Relaxed structures: I-42d CuAlSe2(110) on Cc Cu2GeSe3(010)

1 cell of CuAlSe2(110) on 1 of Cu2GeSe3(010), with [1-1-1] along [100]; the film is strained by +0.4% and −0.5% in the plane and +0.1% along its normal. The learned potential PET-MAD placed the film on the substrate, for up to three pairs of terminations. DFT then relaxed up to 6 Å on each side of the interface, with the rest of the substrate held and the rest of the film rigid, and the same atoms of each slab alone.

The interface (12 Al, 28 Cu, 8 Ge and 48 Se atoms), relaxed in r2SCAN+rVV10:
96
Lattice="6.7544 0 0 2.2289 6.4211 0 0 0 60.48" pbc="T T F"
Se 4.342 0.842 7.306
Se 2.066 3.983 7.401
Ge 4.053 3.005 8.071
Cu 8.474 6.187 8.198
Cu 3.401 0.118 9.4
Se 1.08 0.874 9.546
Cu 7.79 3.293 9.477
Se 5.524 4.112 9.509
Ge 6.646 0.155 11.446
Se 4.372 0.816 11.486
Cu 4.47 3.204 11.472
Se 2.186 4.075 11.471
Cu 3.364 0 13.483
Se 1.094 0.86 13.475
Ge 7.739 3.352 13.5
Se 5.472 4.036 13.474
Cu 6.667 0.034 15.39
Se 4.432 0.865 15.43
Se 2.169 4.075 15.417
Cu 4.404 3.244 15.457
Ge 3.247 0.141 17.347
Se 0.981 0.826 17.373
Cu 7.855 3.211 17.364
Se 5.585 4.07 17.372
Cu 6.741 0 19.375
Se 4.471 0.86 19.367
Ge 4.362 3.352 19.392
Se 2.095 4.036 19.366
Cu 3.29 0.034 21.281
Se 1.054 0.865 21.321
Cu 7.782 3.244 21.349
Se 5.546 4.075 21.309
Ge 6.624 0.141 23.239
Se 4.358 0.826 23.265
Cu 4.478 3.211 23.255
Se 2.208 4.07 23.263
Se 5.475 4.058 25.226
Cu 3.351 0.016 25.263
Se 1.085 0.874 25.27
Ge 7.731 3.37 25.284
Cu 6.617 0.035 27.169
Se 4.409 0.905 27.202
Cu 4.417 3.279 27.197
Se 2.183 4.078 27.193
Se 1.056 0.884 29.118
Cu 7.752 3.311 29.111
Ge 5.585 6.408 29.108
Se 5.497 4.044 29.163
Al 6.697 0.073 31.103
Se 4.436 0.927 31.12
Cu 4.431 3.332 31.14
Se 2.147 4.1 31.112
Cu 3.327 0.103 33.071
Se 1.046 0.901 33.07
Al 7.797 3.305 33.081
Se 5.542 4.112 33.119
Cu 6.694 0.087 35.051
Se 4.426 0.905 35.064
Al 4.417 3.305 35.07
Se 2.159 4.099 35.054
Al 3.313 0.095 37.029
Se 1.051 0.885 37.036
Cu 7.802 3.298 37.037
Se 5.538 4.118 37.023
Al 6.689 0.096 39.005
Se 4.427 0.885 39
Cu 4.425 3.297 39
Se 2.162 4.118 39.014
Cu 3.311 0.087 40.983
Se 1.046 0.907 40.968
Al 7.804 3.305 40.974
Se 5.542 4.096 40.982
Cu 6.688 0.086 42.946
Se 2.164 4.096 42.945
Se 4.425 0.907 42.96
Al 4.426 3.307 42.951
Al 3.313 0.095 44.92
Se 1.051 0.885 44.928
Cu 7.802 3.298 44.929
Se 5.538 4.118 44.914
Al 6.689 0.096 46.897
Se 4.427 0.885 46.891
Cu 4.425 3.297 46.892
Se 2.162 4.118 46.905
Cu 3.333 0.088 48.939
Se 1.067 0.937 48.853
Al 7.799 3.343 48.871
Se 5.531 4.095 48.857
Al 4.423 3.255 50.84
Se 2.205 4.181 50.782
Se 4.555 0.868 50.857
Cu 0.278 0.232 51.045
Al 5.026 6.354 52.142
Cu 7.494 2.998 52.186
Se 5.451 4.112 52.79
Se 1.02 0.925 53.187

The strained slab of I-42d CuAlSe2(110) alone (12 Al, 12 Cu and 24 Se atoms), relaxed in r2SCAN+rVV10:
48
Lattice="6.7544 0 0 2.2289 6.4211 0 0 0 35.84" pbc="T T F"
Se 4.395 0.917 6.681
Se 2.079 4.115 7.086
Cu 4.12 2.99 7.685
Al 8.396 6.353 7.754
Cu 3.652 0.229 8.825
Se 1.182 0.871 9.028
Al 7.804 3.261 9.039
Se 5.579 4.178 9.098
Cu 6.715 0.089 10.951
Se 4.442 0.934 11.023
Al 4.419 3.343 11.017
Se 2.148 4.097 11.026
Al 3.309 0.099 12.987
Se 1.047 0.89 12.995
Cu 7.799 3.303 12.996
Se 5.534 4.122 12.981
Al 6.685 0.101 14.964
Se 4.423 0.89 14.958
Cu 4.421 3.301 14.958
Se 2.158 4.122 14.972
Cu 3.307 0.092 16.942
Se 1.043 0.912 16.927
Al 7.801 3.31 16.933
Se 5.539 4.101 16.941
Cu 6.684 0.091 18.904
Se 4.421 0.912 18.918
Al 4.423 3.312 18.91
Se 2.16 4.1 18.904
Al 3.309 0.099 20.879
Se 1.047 0.89 20.887
Cu 7.799 3.303 20.887
Se 5.534 4.122 20.873
Se 4.423 0.89 22.85
Al 6.685 0.101 22.855
Cu 4.421 3.301 22.85
Se 2.158 4.122 22.864
Se 1.064 0.941 24.811
Al 7.795 3.347 24.829
Se 5.527 4.099 24.815
Cu 3.329 0.093 24.897
Se 2.201 4.186 26.741
Se 4.551 0.873 26.815
Al 4.419 3.26 26.799
Cu 0.274 0.236 27.003
Cu 7.49 3.003 28.144
Al 5.022 6.359 28.101
Se 5.447 4.117 28.749
Se 1.016 0.93 29.146
